Relaxed point defects in HfC2N4 (Pbcn)

Each is one defect in a periodic cell, named by the atoms that it adds and removes. Nearby atoms may have rearranged, and its site needn't be the most stable one. Unless it was free, the lattice is the bulk crystal's, which may come from another functional.

One N vacancy (C16Hf8N31, charge -3), loosely relaxed in r2SCAN:
55
Lattice="0 -8.2534 -5.9465 0 8.2534 -5.9465 9.2236 0 -5.9465" pbc="T T T"
N 7.855 -0.721 -15.236
Hf 9.165 -0.778 -13.627
N 7.832 -2.331 -12.828
N 5.977 1.796 -12.735
C 6.816 -2.9 -12.541
C 7.012 1.235 -12.547
N 8.089 0.643 -12.302
N 5.761 -3.496 -12.218
N 1.316 -0.467 -11.504
N 3.353 3.089 -11.508
C 2.319 -1.153 -11.214
C 2.228 2.618 -11.079
N 3.279 -1.826 -10.953
Hf 0.571 1.461 -10.481
Hf 4.685 -3.315 -10.379
Hf 9.197 0.834 -10.432
Hf 4.425 4.868 -10.389
N 7.805 2.279 -9.861
N 5.771 6.393 -9.881
N 8.052 -5.614 -9.806
N 6.071 -1.845 -9.754
C 6.781 2.858 -9.594
C 6.805 6.961 -9.596
C 6.952 -5.217 -9.53
C 7.08 -1.26 -9.489
N 5.735 3.448 -9.3
N 5.804 -4.781 -9.233
N 8.132 -0.654 -9.194
C 2.138 1.528 -8.823
N 1.12 0.726 -8.574
N 3.46 -3.517 -8.539
N 3.479 4.783 -8.435
C 2.401 -2.88 -8.334
N 1.39 -2.259 -8.176
N 3.211 1.89 -8.203
N 3.234 -6.517 -8.146
C 2.421 5.341 -8.104
N 1.393 5.889 -7.795
Hf 4.564 3.052 -7.442
Hf 4.499 -5.023 -7.293
N 6.157 1.791 -6.827
N 7.7 -2.152 -6.707
C 7.252 1.363 -6.574
C 6.719 -2.816 -6.498
N 5.697 -3.494 -6.265
N 8.381 0.902 -6.313
N 0.989 -0.713 -5.646
N 3.522 3.415 -5.528
C 1.978 -1.402 -5.355
C 2.46 2.818 -5.27
N 2.938 -2.074 -5.094
N 1.431 2.252 -5.028
N 1.153 0.535 -2.671
C 2.216 1.15 -2.402
Hf 0.046 -0.821 -1.346

One N vacancy (C16Hf8N31, charge +1), loosely relaxed in r2SCAN:
55
Lattice="0 -8.2534 -5.9465 0 8.2534 -5.9465 9.2236 0 -5.9465" pbc="T T T"
C 7.23 -1.204 -15.462
N 8.285 -0.585 -15.143
Hf 9.147 -1.079 -13.234
N 6.081 1.808 -12.85
N 7.852 -2.539 -12.743
C 6.801 -3.099 -12.553
C 7.087 1.218 -12.589
N 5.724 -3.663 -12.327
N 8.141 0.604 -12.291
N 1.145 -0.572 -11.504
N 3.491 3.604 -11.521
C 2.194 -1.197 -11.243
N 3.199 -1.807 -11.009
Hf 0.031 1.008 -10.457
Hf 4.614 -3.226 -10.445
Hf 9.215 0.919 -10.387
Hf 4.672 5.109 -10.365
N 6.109 -1.859 -9.959
N 7.724 2.288 -9.875
N 7.816 -5.911 -9.789
N 6.23 6.445 -9.784
C 6.786 -5.343 -9.551
C 7.095 -1.267 -9.623
C 6.709 2.851 -9.596
N 5.718 -4.76 -9.287
N 8.123 -0.653 -9.271
N 5.647 3.435 -9.286
N 3.545 -3.447 -8.569
C 1.827 1.244 -8.56
N 3.487 4.705 -8.543
C 2.529 -2.787 -8.279
C 2.144 -6.979 -8.22
C 2.452 5.338 -8.234
N 2.794 1.74 -8.114
N 1.547 -2.146 -8.025
N 1.465 5.953 -7.96
N 3.152 -6.396 -7.945
Hf 4.522 3.106 -7.469
Hf 4.629 -5.015 -7.41
N 5.941 1.644 -6.927
N 7.803 -2.299 -6.849
C 6.795 -2.88 -6.576
C 6.996 1.172 -6.605
N 5.74 -3.476 -6.272
N 8.096 0.676 -6.267
N 3.486 3.451 -5.615
N 1.122 -0.644 -5.54
C 2.419 -5.23 -5.327
C 2.414 2.902 -5.274
C 2.202 -1.186 -5.217
N 1.387 -5.805 -5.111
N 1.392 2.367 -4.97
N 3.238 -1.709 -4.921
N 1.092 0.671 -2.58
Hf 0.014 -0.906 -1.471

One N vacancy (C16Hf8N31, charge -1), loosely relaxed in r2SCAN:
55
Lattice="0 -8.2534 -5.9465 0 8.2534 -5.9465 9.2236 0 -5.9465" pbc="T T T"
C 7.076 -1.259 -15.507
N 8.111 -0.606 -15.27
N 7.803 -2.222 -12.899
N 6.103 1.881 -12.909
C 6.83 -2.873 -12.664
C 7.152 1.365 -12.645
N 5.781 -3.551 -12.356
N 8.237 0.826 -12.346
N 3.527 3.481 -11.56
N 1.143 -0.608 -11.546
C 2.22 -1.193 -11.298
C 2.519 2.857 -11.174
N 3.248 -1.768 -11.093
N 1.553 2.259 -10.802
Hf 4.705 -3.192 -10.552
Hf 0.003 0.912 -10.404
Hf 4.583 5.025 -10.374
N 6.061 -1.752 -9.907
N 7.859 -5.864 -9.846
N 7.72 2.268 -9.846
N 6.078 6.366 -9.782
C 6.83 -5.298 -9.609
C 7.071 -1.192 -9.599
C 6.68 2.802 -9.583
N 5.762 -4.716 -9.339
N 8.118 -0.61 -9.259
N 5.6 3.353 -9.295
N 3.574 -3.438 -8.633
N 3.415 4.634 -8.548
C 2.57 -2.747 -8.368
C 2.387 5.271 -8.247
N 1.607 -2.07 -8.149
N 3.178 -6.414 -8.008
N 1.4 5.895 -7.977
C 1.882 0.926 -7.802
N 2.856 1.644 -7.807
Hf 0.213 -0.615 -7.583
Hf 4.607 -4.983 -7.487
Hf 9.219 -0.916 -7.419
Hf 4.476 3.043 -7.447
N 7.78 -2.331 -6.863
N 5.926 1.633 -6.887
C 6.756 -2.889 -6.595
C 6.973 1.118 -6.598
N 5.694 -3.471 -6.302
N 8.062 0.596 -6.282
N 3.491 3.495 -5.564
N 1.045 -0.717 -5.452
C 2.103 -1.285 -5.17
C 2.441 2.925 -5.208
N 3.144 -1.847 -4.92
N 1.428 2.38 -4.883
Hf 0.001 0.921 -4.458
N 1.105 0.647 -2.57
C 2.162 1.249 -2.296

One N vacancy (C16Hf8N31, charge -2, atomic moments summing to 0.6 μB), loosely relaxed in r2SCAN:
55
Lattice="0 -8.2534 -5.9465 0 8.2534 -5.9465 9.2236 0 -5.9465" pbc="T T T"
N 7.909 -0.683 -15.25
Hf 9.172 -0.817 -13.593
N 7.831 -2.344 -12.837
N 5.982 1.786 -12.749
C 6.812 -2.908 -12.553
C 7.017 1.221 -12.548
N 8.09 0.631 -12.301
N 5.754 -3.498 -12.232
N 1.31 -0.447 -11.5
N 3.31 3.2 -11.472
C 2.312 -1.138 -11.21
C 2.235 2.638 -11.148
N 3.268 -1.815 -10.955
Hf 0.556 1.421 -10.48
Hf 4.684 -3.301 -10.41
Hf 9.199 0.834 -10.429
Hf 4.484 4.947 -10.353
N 7.792 2.268 -9.871
N 5.816 6.43 -9.855
N 8.043 -5.643 -9.813
N 6.08 -1.856 -9.768
C 6.775 2.857 -9.6
C 6.856 7.001 -9.591
C 6.949 -5.24 -9.524
C 7.086 -1.271 -9.494
N 5.732 3.456 -9.306
N 5.802 -4.8 -9.216
N 8.137 -0.663 -9.193
C 2.118 1.516 -8.793
N 3.476 -3.531 -8.551
N 1.111 0.71 -8.563
N 3.482 4.802 -8.439
C 2.421 -2.891 -8.336
N 1.413 -2.27 -8.161
N 3.186 1.902 -8.206
N 3.227 -6.523 -8.119
C 2.421 5.355 -8.102
N 1.392 5.896 -7.785
Hf 4.546 -5.059 -7.384
Hf 4.567 3.064 -7.447
N 6.141 1.792 -6.835
N 7.669 -2.183 -6.714
C 7.229 1.349 -6.574
C 6.679 -2.834 -6.51
N 5.647 -3.504 -6.274
N 8.352 0.875 -6.302
N 1 -0.715 -5.639
N 3.518 3.418 -5.536
C 2 -1.388 -5.343
C 2.46 2.813 -5.269
N 2.967 -2.045 -5.074
N 1.438 2.24 -5.016
N 1.148 0.537 -2.65
C 2.207 1.144 -2.387
Hf 0.01 -0.844 -1.34

One Hf vacancy (C16Hf7N32, charge -4), loosely relaxed in r2SCAN:
55
Lattice="0 -8.2534 -5.9465 0 8.2534 -5.9465 9.2236 0 -5.9465" pbc="T T T"
N 7.944 -0.791 -15.058
Hf 9.205 -0.915 -13.483
N 5.951 1.605 -12.765
N 7.947 5.749 -12.748
N 7.837 -2.373 -12.627
C 7.015 1.115 -12.53
C 6.927 5.168 -12.526
C 6.778 -2.878 -12.418
N 5.858 4.576 -12.268
N 5.659 -3.398 -12.187
N 8.112 0.595 -12.247
N 1.283 -0.784 -11.7
C 2.302 -1.237 -11.207
N 3.319 -1.699 -10.736
Hf 4.601 5.011 -10.518
Hf 4.629 -3.248 -10.304
N 5.909 6.556 -10.086
N 7.791 2.286 -9.847
N 6.045 -1.831 -9.698
C 6.806 2.918 -9.579
C 6.925 7.014 -9.61
C 7.096 -1.282 -9.529
N 8.175 -0.707 -9.325
N 5.79 3.572 -9.289
C 6.991 -4.968 -9.159
N 5.714 -4.709 -9.199
N 8.142 -5.208 -9.062
N 3.37 -3.679 -8.55
N 3.571 4.865 -8.631
C 2.451 5.383 -8.398
C 2.302 -3.087 -8.29
N 1.367 0.421 -8.257
C 2.291 1.196 -8.17
N 1.392 5.885 -8.186
N 1.283 -2.507 -8.064
N 3.23 1.965 -8.069
N 3.275 -6.65 -8.049
Hf 4.615 -5.13 -7.433
Hf 4.612 3.306 -7.435
N 5.975 1.946 -6.815
C 6.924 1.189 -6.707
N 7.858 0.427 -6.61
N 1.08 -5.183 -5.831
C 2.232 -4.953 -5.721
N 3.511 -4.703 -5.67
N 3.432 3.568 -5.582
N 1.051 -0.708 -5.541
C 2.131 -1.28 -5.34
C 2.416 2.915 -5.292
N 3.184 -1.826 -5.174
N 1.431 2.284 -5.023
Hf -0.001 0.838 -4.461
N 1.113 0.597 -2.618
C 2.211 1.115 -2.337
Hf 0.015 -0.911 -1.381

One Hf vacancy (C16Hf7N32, charge -3, atomic moments summing to 0.7 μB), loosely relaxed in r2SCAN:
55
Lattice="0 -8.2534 -5.9465 0 8.2534 -5.9465 9.2236 0 -5.9465" pbc="T T T"
N 7.957 -0.766 -15.065
N 5.972 1.62 -12.782
N 7.919 5.737 -12.786
N 7.836 -2.37 -12.649
C 6.897 5.167 -12.552
C 7.034 1.121 -12.544
C 6.778 -2.871 -12.431
N 8.126 0.6 -12.263
N 5.824 4.578 -12.291
N 5.658 -3.386 -12.187
N 1.266 -0.762 -11.696
N 3.501 3.515 -11.589
C 2.282 -1.22 -11.214
N 3.302 -1.691 -10.748
Hf 4.624 5.043 -10.493
Hf 4.592 -3.205 -10.331
N 5.925 6.56 -10.077
N 7.784 2.276 -9.863
N 6.051 -1.871 -9.678
C 6.804 2.912 -9.589
C 6.942 7.031 -9.606
C 7.097 -1.303 -9.524
N 8.168 -0.716 -9.33
N 5.79 3.57 -9.298
C 6.987 -4.974 -9.2
N 5.729 -4.74 -9.222
N 8.153 -5.191 -9.11
N 3.57 4.876 -8.629
N 3.407 -3.676 -8.529
C 2.45 5.391 -8.387
C 2.335 -3.085 -8.267
N 1.371 0.419 -8.267
C 2.298 1.191 -8.174
N 1.391 5.89 -8.168
N 3.238 1.96 -8.071
N 3.251 -6.636 -8.034
N 1.313 -2.513 -8.034
Hf 0.003 -0.915 -7.536
Hf 4.602 -5.162 -7.424
Hf 4.61 3.304 -7.437
N 5.98 1.951 -6.806
C 6.925 1.189 -6.698
N 7.857 0.423 -6.601
N 1.069 -5.163 -5.77
C 2.235 -4.958 -5.672
N 3.438 3.566 -5.573
N 1.055 -0.716 -5.539
C 2.129 -1.298 -5.344
C 2.423 2.91 -5.282
N 3.176 -1.861 -5.189
N 1.442 2.276 -5.008
Hf 0.002 0.841 -4.463
N 1.097 0.599 -2.608
C 2.189 1.12 -2.327
Hf 0.002 -0.915 -1.386

One C vacancy (C15Hf8N32, charge -4), loosely relaxed in r2SCAN:
55
Lattice="0 -8.2534 -5.9465 0 8.2534 -5.9465 9.2236 0 -5.9465" pbc="T T T"
N 8.031 -0.72 -15.353
N 7.886 -2.36 -12.942
N 5.979 1.768 -12.822
C 6.856 -2.827 -12.552
C 6.978 1.178 -12.509
N 7.996 0.561 -12.172
N 5.786 -3.311 -12.142
N 3.498 3.504 -11.586
N 1.183 -0.598 -11.487
C 2.246 -1.181 -11.212
N 3.273 -1.75 -10.988
Hf 4.653 -3.235 -10.478
Hf 9.196 0.897 -10.398
Hf 4.556 5.002 -10.381
Hf 0.106 0.918 -10.212
N 5.876 6.515 -9.901
N 7.809 -5.883 -9.825
N 7.84 2.348 -9.835
N 6.02 -1.79 -9.682
C 6.95 7.01 -9.666
C 6.788 -5.331 -9.582
C 6.817 2.948 -9.597
C 7.043 -1.217 -9.466
N 5.714 -4.752 -9.288
N 5.784 3.562 -9.342
N 8.12 -0.631 -9.21
N 3.513 -3.509 -8.556
N 3.41 4.726 -8.602
N 0.828 0.768 -8.473
C 2.471 -2.867 -8.3
C 2.379 5.319 -8.263
N 3.646 1.525 -8.161
N 1.469 -2.261 -8.084
N 3.216 -6.488 -8.044
N 1.372 5.894 -7.941
Hf 0.069 -0.74 -7.567
Hf 4.604 -5.013 -7.461
Hf 4.484 2.98 -7.529
Hf 9.217 -0.875 -7.34
N 7.826 -2.378 -6.796
N 6.182 1.962 -6.7
C 6.794 -2.938 -6.568
C 7.136 1.275 -6.53
N 5.725 -3.523 -6.309
N 8.146 0.569 -6.31
N 3.446 3.509 -5.55
N 1.048 -0.668 -5.543
C 2.402 -5.301 -5.371
C 2.102 -1.26 -5.283
C 2.423 2.852 -5.319
N 1.351 -5.816 -5.173
N 3.117 -1.855 -5.039
N 1.41 2.26 -5.035
N 1.133 0.598 -2.601
C 2.191 1.193 -2.335

One C vacancy (C15Hf8N32, charge -3, atomic moments summing to 0.9 μB), loosely relaxed in r2SCAN:
55
Lattice="0 -8.2534 -5.9465 0 8.2534 -5.9465 9.2236 0 -5.9465" pbc="T T T"
N 8.028 -0.644 -15.305
N 7.784 -2.354 -12.942
N 6.006 1.77 -12.826
C 6.77 -2.892 -12.616
C 7.019 1.195 -12.536
N 5.703 -3.45 -12.251
N 8.057 0.596 -12.216
N 3.51 3.514 -11.581
N 1.187 -0.591 -11.501
C 2.243 -1.181 -11.209
N 3.263 -1.758 -10.967
Hf 4.655 -3.242 -10.469
Hf 9.203 0.893 -10.403
Hf 4.569 5.019 -10.392
Hf 0.142 0.922 -10.218
N 5.935 6.499 -9.917
N 7.861 -5.868 -9.766
N 6.061 -1.81 -9.798
N 7.795 2.313 -9.837
C 6.829 -5.321 -9.553
C 6.776 2.909 -9.591
C 6.973 7.044 -9.648
C 7.072 -1.234 -9.528
N 5.741 -4.75 -9.29
N 5.738 3.517 -9.323
N 8.127 -0.64 -9.226
N 3.522 -3.514 -8.571
N 3.491 4.81 -8.556
N 1.008 0.608 -8.543
C 2.455 -2.925 -8.283
C 2.436 5.375 -8.234
N 3.33 1.781 -8.067
N 3.209 -6.477 -8.031
N 1.433 -2.371 -8.023
N 1.413 5.926 -7.931
Hf 0.09 -0.779 -7.557
Hf 4.615 -5.02 -7.459
Hf 4.49 3.055 -7.466
N 7.834 -2.364 -6.82
N 6.082 1.828 -6.768
C 6.806 -2.93 -6.583
C 7.083 1.217 -6.548
N 5.74 -3.517 -6.317
N 8.131 0.587 -6.297
N 1.056 -0.666 -5.539
N 3.453 3.508 -5.537
C 2.413 -5.29 -5.367
C 2.114 -1.254 -5.275
C 2.412 2.887 -5.276
N 1.365 -5.809 -5.159
N 3.136 -1.835 -5.033
N 1.397 2.312 -4.994
N 1.122 0.62 -2.599
C 2.182 1.209 -2.325
Hf 0.004 -0.869 -1.4

One interstitial N atom (C16Hf8N33, charge +1), loosely relaxed in r2SCAN:
57
Lattice="0 -8.2534 -5.9465 0 8.2534 -5.9465 9.2236 0 -5.9465" pbc="T T T"
Hf 9.097 0.937 -16.374
C 6.938 -1.067 -15.492
N 8.02 -0.547 -15.129
Hf 9.119 -1.05 -13.286
N 5.998 1.745 -12.817
N 7.861 -2.521 -12.652
C 7.022 1.186 -12.563
C 6.781 -2.925 -12.372
N 8.092 0.607 -12.277
N 5.659 -3.378 -12.104
N 0.99 -0.675 -11.511
N 3.482 3.472 -11.41
C 2.033 -1.275 -11.199
C 2.455 2.858 -11.068
N 3.041 -1.832 -10.868
N 1.483 2.24 -10.722
Hf 9.167 0.958 -10.402
Hf 4.598 5.139 -10.415
Hf 4.499 -3.201 -10.288
N 7.807 2.447 -9.88
N 5.912 6.682 -9.891
N 7.741 -5.875 -9.814
N 5.898 -1.756 -9.733
C 6.891 3.146 -9.553
C 6.71 -5.328 -9.528
C 6.929 -1.176 -9.53
N 8.001 -0.583 -9.289
N 5.641 -4.769 -9.226
N 5.932 3.857 -9.19
C 3.268 0.985 -8.937
N 1.182 0.125 -8.751
N 4.057 1.806 -8.683
N 3.467 4.763 -8.565
N 3.386 -3.6 -8.488
N 2.388 0.052 -8.496
C 2.401 5.35 -8.273
C 2.304 -3.06 -8.168
N 1.383 5.916 -8.011
N 3.094 -6.524 -7.872
N 1.271 -2.539 -7.874
Hf 9.145 -0.942 -7.46
Hf 4.532 -5.105 -7.36
Hf 4.752 3.46 -7.411
N 7.714 -2.347 -6.918
N 6.114 1.987 -6.834
C 6.709 -2.923 -6.625
C 7.077 1.326 -6.605
N 5.661 -3.517 -6.298
N 8.091 0.647 -6.33
N 3.49 3.48 -5.673
N 1.058 -0.6 -5.58
C 2.119 -1.188 -5.287
C 2.437 2.887 -5.348
N 3.136 -1.757 -5.027
N 1.431 2.312 -5.05
N 1.036 0.608 -2.618
C 2.087 1.179 -2.263

One interstitial N atom (C16Hf8N33, charge +3), loosely relaxed in r2SCAN:
57
Lattice="0 -8.2534 -5.9465 0 8.2534 -5.9465 9.2236 0 -5.9465" pbc="T T T"
Hf 9.211 0.974 -16.317
C 7.179 -1.217 -15.449
N 8.225 -0.595 -15.12
Hf 9.195 -1.003 -13.227
N 6.082 1.787 -12.87
N 7.921 -2.421 -12.552
C 7.105 1.24 -12.587
C 6.871 -2.951 -12.379
N 8.176 0.669 -12.275
N 5.78 -3.519 -12.171
N 0.979 -0.591 -11.577
N 3.502 3.52 -11.47
C 2.026 -1.216 -11.256
C 2.46 2.918 -11.161
N 3.019 -1.816 -10.962
N 1.45 2.327 -10.868
Hf 9.207 0.987 -10.378
Hf 4.66 5.121 -10.443
Hf 4.547 -3.137 -10.326
N 7.764 -5.921 -9.871
N 7.768 2.418 -9.872
N 5.947 -1.693 -9.841
N 6.186 6.439 -9.804
C 6.748 -5.335 -9.591
C 6.968 -1.124 -9.577
C 6.763 2.973 -9.562
N 5.698 -4.741 -9.294
N 8.022 -0.527 -9.272
N 5.7 3.537 -9.203
N 3.419 4.741 -8.594
N 3.493 -3.503 -8.516
N 1.388 0.699 -8.547
C 2.334 5.319 -8.38
C 2.087 -7.003 -8.166
C 2.466 -2.873 -8.197
C 2.477 0.914 -8.161
N 1.29 5.86 -8.201
N 3.115 -6.464 -7.887
N 1.487 -2.247 -7.917
N 3.622 1.386 -7.763
Hf 9.222 -0.992 -7.523
Hf 4.602 -5.081 -7.408
N 4.601 0.578 -7.396
Hf 4.601 3.556 -7.412
N 5.586 1.388 -7.05
N 7.721 -2.247 -6.892
C 6.739 -2.871 -6.62
C 6.727 0.916 -6.637
N 5.707 -3.498 -6.306
N 7.813 0.702 -6.243
N 3.5 3.531 -5.619
N 1.17 -0.537 -5.525
C 2.439 2.963 -5.26
C 2.232 -1.123 -5.228
N 3.261 -1.681 -4.972
N 1.436 2.403 -4.951
N 1.01 0.686 -2.527

One interstitial N atom (C16Hf8N33, charge -1), loosely relaxed in r2SCAN:
57
Lattice="0 -8.2534 -5.9465 0 8.2534 -5.9465 9.2236 0 -5.9465" pbc="T T T"
Hf 9.168 0.861 -16.357
N 7.955 -0.658 -15.298
N 6.064 1.816 -12.865
N 7.7 -2.102 -12.826
C 7.124 1.307 -12.64
C 6.688 -2.632 -12.515
N 8.214 0.769 -12.37
N 5.612 -3.199 -12.191
N 1.018 -0.697 -11.601
N 3.448 3.43 -11.599
C 2.067 -1.233 -11.201
N 3.085 -1.739 -10.834
Hf 9.213 0.924 -10.458
Hf 4.502 5 -10.47
Hf 4.547 -3.135 -10.328
N 7.792 2.39 -9.951
N 5.86 6.466 -9.892
N 7.733 -5.92 -9.831
N 5.885 -1.656 -9.717
C 6.776 2.959 -9.671
C 6.74 -5.311 -9.584
C 6.891 7.021 -9.623
C 6.927 -1.095 -9.528
N 5.72 3.544 -9.359
N 5.687 -4.689 -9.294
N 8.009 -0.527 -9.299
N 1.033 0.564 -8.839
N 3.425 4.63 -8.579
N 3.372 -3.585 -8.55
C 2.273 -3.049 -8.285
C 2.374 5.242 -8.28
N 3.222 -6.588 -8.055
N 1.22 -2.532 -8.056
N 1.364 5.828 -8.022
N 1.924 0.274 -7.839
C 2.985 0.915 -7.713
Hf 0.057 -0.823 -7.568
N 4.01 1.507 -7.591
Hf 4.565 -5.091 -7.475
Hf 9.167 -0.938 -7.488
Hf 4.815 3.43 -7.379
N 7.709 -2.342 -6.943
N 6.539 2.419 -6.864
C 6.695 -2.913 -6.664
C 7.319 1.533 -6.691
N 5.64 -3.504 -6.362
N 8.147 0.643 -6.447
N 3.502 3.582 -5.604
N 0.879 -0.815 -5.46
C 2.336 -5.37 -5.429
C 2.496 2.906 -5.317
N 1.285 -5.895 -5.241
C 1.955 -1.371 -5.212
N 1.524 2.247 -5.063
N 3.007 -1.911 -4.999
N 1.123 0.554 -2.682
C 2.193 1.116 -2.378

One interstitial N atom (C16Hf8N33, charge -3), loosely relaxed in r2SCAN:
57
Lattice="0 -8.2534 -5.9465 0 8.2534 -5.9465 9.2236 0 -5.9465" pbc="T T T"
Hf 9.103 1.088 -16.392
C 7.079 -1.187 -15.576
N 8.137 -0.591 -15.301
N 7.706 -2.147 -12.948
C 6.544 -2.483 -12.789
N 6.032 1.747 -12.664
N 7.921 5.838 -12.73
N 5.376 -2.828 -12.613
C 6.885 5.293 -12.486
C 7.073 1.206 -12.448
N 8.163 0.642 -12.191
N 5.81 4.725 -12.2
N 1.2 -0.61 -11.5
N 3.579 3.485 -11.481
N 5.966 -4.909 -11.424
C 2.482 2.943 -11.236
C 2.264 -1.184 -11.141
N 1.424 2.421 -11.032
N 3.272 -1.736 -10.82
Hf 4.767 -3.327 -10.457
Hf 4.665 4.964 -10.34
C 6.517 -5.293 -10.247
N 7.667 -5.917 -10.097
N 6.06 6.485 -9.88
N 6.21 -1.926 -9.828
N 7.866 2.262 -9.727
C 7.21 -1.337 -9.549
C 6.884 2.891 -9.453
N 5.739 -4.846 -9.193
N 8.256 -0.727 -9.242
N 5.865 3.537 -9.146
N 3.523 4.585 -8.573
N 3.542 -3.448 -8.523
N 1.09 0.767 -8.532
C 2.49 -2.846 -8.26
C 2.174 1.311 -8.184
C 2.495 5.189 -8.243
N 3.262 -6.459 -8.014
N 1.456 -2.281 -8.012
N 3.208 1.824 -7.858
N 1.492 5.782 -7.947
Hf 4.731 -5 -7.513
Hf 0.015 -0.846 -7.492
N 5.973 1.311 -7.226
Hf 4.838 3.167 -7.187
C 7.034 0.945 -6.812
N 8.15 0.534 -6.408
N 1.171 -0.653 -5.595
N 3.306 3.675 -5.64
C 2.211 -1.262 -5.272
C 2.325 3.015 -5.306
N 3.213 -1.848 -4.97
N 1.375 2.348 -4.981
Hf 0.058 0.857 -4.417
N 1.239 0.531 -2.602
C 2.274 1.175 -2.315
Hf 0.155 -0.984 -1.395

One interstitial N atom (C16Hf8N33, charge +2, atomic moments summing to 0.7 μB), loosely relaxed in r2SCAN:
57
Lattice="0 -8.2534 -5.9465 0 8.2534 -5.9465 9.2236 0 -5.9465" pbc="T T T"
Hf 9.211 0.971 -16.321
C 7.137 -1.197 -15.46
N 8.19 -0.584 -15.145
Hf 9.206 -0.949 -13.269
N 6.07 1.814 -12.845
N 7.865 -2.372 -12.653
C 7.091 1.259 -12.57
C 6.852 -2.963 -12.446
N 8.16 0.683 -12.264
N 5.795 -3.584 -12.198
N 1.012 -0.584 -11.557
N 3.492 3.531 -11.483
C 2.066 -1.197 -11.244
C 2.443 2.933 -11.184
N 3.067 -1.787 -10.96
N 1.429 2.346 -10.907
Hf 4.571 -3.146 -10.351
Hf 9.211 0.988 -10.377
Hf 4.637 5.106 -10.407
N 5.997 -1.719 -9.897
N 7.773 -5.906 -9.847
N 7.77 2.404 -9.847
N 6.136 6.466 -9.799
C 6.759 -5.321 -9.572
C 7.008 -1.148 -9.606
C 6.765 2.972 -9.553
N 5.708 -4.724 -9.276
N 8.057 -0.555 -9.282
N 5.705 3.55 -9.215
N 3.404 4.67 -8.561
N 3.504 -3.475 -8.529
N 1.339 0.672 -8.532
C 2.348 5.293 -8.311
C 2.11 -6.992 -8.184
C 2.466 -2.862 -8.21
C 2.444 0.952 -8.165
N 1.337 5.888 -8.103
N 3.132 -6.439 -7.91
N 1.473 -2.26 -7.925
N 3.571 1.374 -7.752
Hf 9.214 -0.95 -7.49
Hf 4.602 -5.047 -7.406
N 4.602 0.492 -7.404
Hf 4.599 3.428 -7.409
N 5.633 1.374 -7.057
N 7.733 -2.26 -6.885
C 6.739 -2.862 -6.602
C 6.759 0.952 -6.643
N 5.699 -3.475 -6.285
N 7.863 0.672 -6.275
N 3.497 3.55 -5.597
N 1.142 -0.557 -5.524
C 2.438 2.971 -5.259
C 2.194 -1.147 -5.202
N 1.434 2.402 -4.966
N 3.207 -1.715 -4.915
N 1.04 0.687 -2.541

One interstitial N atom (C16Hf8N33, charge -2, atomic moments summing to 0.7 μB), loosely relaxed in r2SCAN:
57
Lattice="0 -8.2534 -5.9465 0 8.2534 -5.9465 9.2236 0 -5.9465" pbc="T T T"
Hf 9.12 1.074 -16.412
C 7.071 -1.149 -15.549
N 8.127 -0.545 -15.278
N 7.782 -2.217 -12.959
C 6.648 -2.617 -12.775
N 7.906 5.868 -12.732
N 5.506 -3.031 -12.569
N 6.011 1.74 -12.632
C 6.879 5.313 -12.475
C 7.056 1.194 -12.435
N 8.148 0.628 -12.199
N 5.809 4.737 -12.181
N 1.205 -0.597 -11.495
N 3.55 3.526 -11.467
N 5.73 -5.167 -11.277
C 2.461 2.972 -11.22
C 2.27 -1.181 -11.15
N 1.411 2.435 -11.014
N 3.28 -1.742 -10.845
Hf 4.742 -3.325 -10.437
Hf 4.667 5.012 -10.339
C 6.47 -5.366 -10.155
N 7.669 -5.886 -10.113
N 6.234 -1.962 -9.862
N 7.857 2.295 -9.776
N 6.056 6.516 -9.847
C 7.221 -1.351 -9.573
C 6.868 2.91 -9.496
N 8.25 -0.722 -9.255
N 5.842 3.542 -9.177
N 5.752 -4.841 -9.128
N 1.087 0.774 -8.559
N 3.535 4.593 -8.559
N 3.565 -3.448 -8.533
C 2.516 -2.832 -8.269
C 2.254 -7.059 -8.242
C 2.167 1.309 -8.212
C 2.505 5.198 -8.236
N 3.236 -6.438 -7.968
N 1.496 -2.247 -8.025
N 1.502 5.794 -7.954
N 3.205 1.814 -7.882
Hf 0.026 -0.844 -7.48
Hf 4.705 -5.013 -7.425
N 6.054 1.397 -7.337
Hf 4.773 3.119 -7.258
C 7.085 0.999 -6.879
N 8.172 0.573 -6.426
N 3.285 3.718 -5.681
N 1.174 -0.63 -5.603
C 2.215 -1.232 -5.269
C 2.326 3.029 -5.332
N 3.216 -1.812 -4.957
N 1.387 2.348 -5.005
Hf 0.059 0.874 -4.426
N 1.228 0.55 -2.606
Hf 0.151 -0.984 -1.408

One interstitial Hf atom (C16Hf9N32, charge +4), loosely relaxed in r2SCAN:
57
Lattice="0 -8.2534 -5.9465 0 8.2534 -5.9465 9.2236 0 -5.9465" pbc="T T T"
Hf 9.054 0.79 -16.228
C 6.935 -1.239 -15.439
N 7.964 -0.576 -15.111
N 6.167 1.759 -12.921
N 8.033 -3.013 -12.723
Hf 8.556 -5.18 -12.629
C 6.812 -3.136 -12.506
C 7.086 1.112 -12.52
N 5.644 -3.405 -12.293
N 8.065 0.447 -12.101
N 3.459 3.4 -11.635
N 1.023 -0.485 -11.455
C 2.099 -1.072 -11.176
N 3.125 -1.634 -10.95
N 7.895 -5.51 -10.509
Hf 4.519 -3.039 -10.385
Hf 4.604 4.957 -10.437
C 6.861 -5.129 -9.942
N 6.042 -1.747 -9.837
N 5.974 6.388 -9.787
C 7.025 -1.138 -9.533
N 5.834 -4.728 -9.422
N 8.06 -0.513 -9.202
N 5.793 3.479 -9.193
C 6.948 3.094 -9.034
N 8.09 2.694 -8.766
N 3.413 4.637 -8.632
N 3.532 -3.5 -8.55
N 0.99 0.583 -8.523
C 2.385 5.274 -8.295
C 2.472 -2.945 -8.201
C 2.063 1.157 -8.206
N 3.301 -6.53 -8.102
N 1.41 5.879 -7.97
N 1.44 -2.419 -7.873
N 3.074 1.719 -7.929
Hf 4.738 -5.126 -7.555
Hf 9.215 -0.968 -7.432
Hf 4.394 3.21 -7.393
Hf -0.001 -1.019 -7.332
N 7.736 -2.274 -6.806
N 5.912 1.81 -6.76
C 6.757 -2.924 -6.574
C 6.902 1.17 -6.583
N 8.081 0.754 -6.369
N 5.728 -3.586 -6.307
N 1.13 -5.6 -5.846
C 2.303 -5.227 -5.755
N 3.392 3.618 -5.562
N 1.136 -0.615 -5.529
C 2.196 -1.249 -5.258
C 2.331 3.03 -5.231
N 3.185 -1.868 -5.03
N 1.322 2.455 -4.938
Hf 0.083 0.864 -4.402
N 1.183 0.57 -2.585
C 2.278 1.141 -2.361
